Relaxed structures: CdInSbTe

In CdInSbTe, every Sb atom was replaced by As or Bi. Each began in the structure of CdInSbTe, and the atoms and the lattice relaxed within its symmetry.

CdInSbTe (R3m), relaxed in PBEsol (VASP):
{"group": "R3m", "cell": {"a": 4.599, "c": 22.598}, "sites": [["Cd", "3a", 0, 0, 0.9999], ["In", "3a", 0, 0, 0.4963], ["Sb", "3a", 0, 0, 0.1229], ["Te", "3a", 0, 0, 0.6223]]}

CdInSbTe (R3m), relaxed in SG4 (VASP):
{"group": "R3m", "cell": {"a": 4.596, "c": 22.59}, "sites": [["Cd", "3a", 0, 0, 0.0002], ["In", "3a", 0, 0, 0.5036], ["Sb", "3a", 0, 0, 0.877], ["Te", "3a", 0, 0, 0.3778]]}

CdInSbTe (R3m), relaxed in LDA (GPAW):
{"group": "R3m", "cell": {"a": 4.531, "c": 22.262}, "sites": [["Cd", "3a", 0, 0, 0.9997], ["In", "3a", 0, 0, 0.4964], ["Sb", "3a", 0, 0, 0.1227], ["Te", "3a", 0, 0, 0.6226]]}

CdInSbTe (R3m), relaxed in PBEsol0 (VASP):
{"group": "R3m", "cell": {"a": 4.564, "c": 22.511}, "sites": [["Cd", "3a", 0, 0, 0.0001], ["In", "3a", 0, 0, 0.4963], ["Sb", "3a", 0, 0, 0.1233], ["Te", "3a", 0, 0, 0.6217]]}

CdInSbTe (R3m), relaxed in HSE06 (VASP):
{"group": "R3m", "cell": {"a": 4.624, "c": 22.779}, "sites": [["Cd", "3a", 0, 0, 0.0002], ["In", "3a", 0, 0, 0.4962], ["Sb", "3a", 0, 0, 0.1235], ["Te", "3a", 0, 0, 0.6215]]}

CdInAsTe (R3m), relaxed in SG4 (VASP):
{"group": "R3m", "cell": {"a": 4.411, "c": 22.086}, "sites": [["As", "3a", 0, 0, 0.8764], ["Cd", "3a", 0, 0, 0.9944], ["In", "3a", 0, 0, 0.5083], ["Te", "3a", 0, 0, 0.3796]]}

CdInAsTe (R3m), relaxed in LDA (GPAW):
{"group": "R3m", "cell": {"a": 4.359, "c": 21.753}, "sites": [["As", "3a", 0, 0, 0.1233], ["Cd", "3a", 0, 0, 0.0051], ["In", "3a", 0, 0, 0.4919], ["Te", "3a", 0, 0, 0.621]]}

CdInAsTe (R3m), relaxed in PBEsol0 (VASP):
{"group": "R3m", "cell": {"a": 4.372, "c": 21.995}, "sites": [["As", "3a", 0, 0, 0.8763], ["Cd", "3a", 0, 0, 0.9944], ["In", "3a", 0, 0, 0.508], ["Te", "3a", 0, 0, 0.38]]}

CdInAsTe (R3m), relaxed in HSE06 (VASP):
{"group": "R3m", "cell": {"a": 4.431, "c": 22.262}, "sites": [["As", "3a", 0, 0, 0.1238], ["Cd", "3a", 0, 0, 0.0056], ["In", "3a", 0, 0, 0.492], ["Te", "3a", 0, 0, 0.62]]}

CdInBiTe (R3m), relaxed in SG4 (VASP):
{"group": "R3m", "cell": {"a": 4.675, "c": 22.897}, "sites": [["Bi", "3a", 0, 0, 0.1224], ["Cd", "3a", 0, 0, 0.9971], ["In", "3a", 0, 0, 0.4986], ["Te", "3a", 0, 0, 0.6232]]}

CdInBiTe (R3m), relaxed in LDA (GPAW):
{"group": "R3m", "cell": {"a": 4.607, "c": 22.548}, "sites": [["Bi", "3a", 0, 0, 0.8778], ["Cd", "3a", 0, 0, 0.0029], ["In", "3a", 0, 0, 0.5015], ["Te", "3a", 0, 0, 0.3765]]}

CdInBiTe (R3m), relaxed in PBEsol0 (VASP):
{"group": "R3m", "cell": {"a": 4.636, "c": 22.816}, "sites": [["Bi", "3a", 0, 0, 0.8773], ["Cd", "3a", 0, 0, 0.0023], ["In", "3a", 0, 0, 0.5016], ["Te", "3a", 0, 0, 0.3774]]}

CdInBiTe (R3m), relaxed in HSE06 (VASP):
{"group": "R3m", "cell": {"a": 4.708, "c": 23.127}, "sites": [["Bi", "3a", 0, 0, 0.8771], ["Cd", "3a", 0, 0, 0.0023], ["In", "3a", 0, 0, 0.5016], ["Te", "3a", 0, 0, 0.3776]]}

CdInBiTe (R3m), held on the lattice of CdInSbTe, relaxed in PBEsol (VASP):
{"group": "R3m", "cell": {"a": 4.599, "c": 22.598}, "sites": [["Bi", "3a", 0, 0, 0.1222], ["Cd", "3a", 0, 0, 0.9972], ["In", "3a", 0, 0, 0.4987], ["Te", "3a", 0, 0, 0.6233]]}

CdInBiTe (R3m), held on the lattice of CdInSbTe, relaxed in SG4 (VASP):
{"group": "R3m", "cell": {"a": 4.596, "c": 22.59}, "sites": [["Bi", "3a", 0, 0, 0.8778], ["Cd", "3a", 0, 0, 0.0029], ["In", "3a", 0, 0, 0.5012], ["Te", "3a", 0, 0, 0.3767]]}

CdInBiTe (R3m), held on the lattice of CdInSbTe, relaxed in LDA (GPAW):
{"group": "R3m", "cell": {"a": 4.531, "c": 22.261}, "sites": [["Bi", "3a", 0, 0, 0.122], ["Cd", "3a", 0, 0, 0.9971], ["In", "3a", 0, 0, 0.4987], ["Te", "3a", 0, 0, 0.6236]]}

CdInBiTe (R3m), held on the lattice of CdInSbTe, relaxed in PBEsol0 (VASP):
{"group": "R3m", "cell": {"a": 4.564, "c": 22.51}, "sites": [["Bi", "3a", 0, 0, 0.8774], ["Cd", "3a", 0, 0, 0.0024], ["In", "3a", 0, 0, 0.5016], ["Te", "3a", 0, 0, 0.3772]]}

CdInBiTe (R3m), held on the lattice of CdInSbTe, relaxed in HSE06 (VASP):
{"group": "R3m", "cell": {"a": 4.625, "c": 22.778}, "sites": [["Bi", "3a", 0, 0, 0.1227], ["Cd", "3a", 0, 0, 0.9977], ["In", "3a", 0, 0, 0.4985], ["Te", "3a", 0, 0, 0.6226]]}
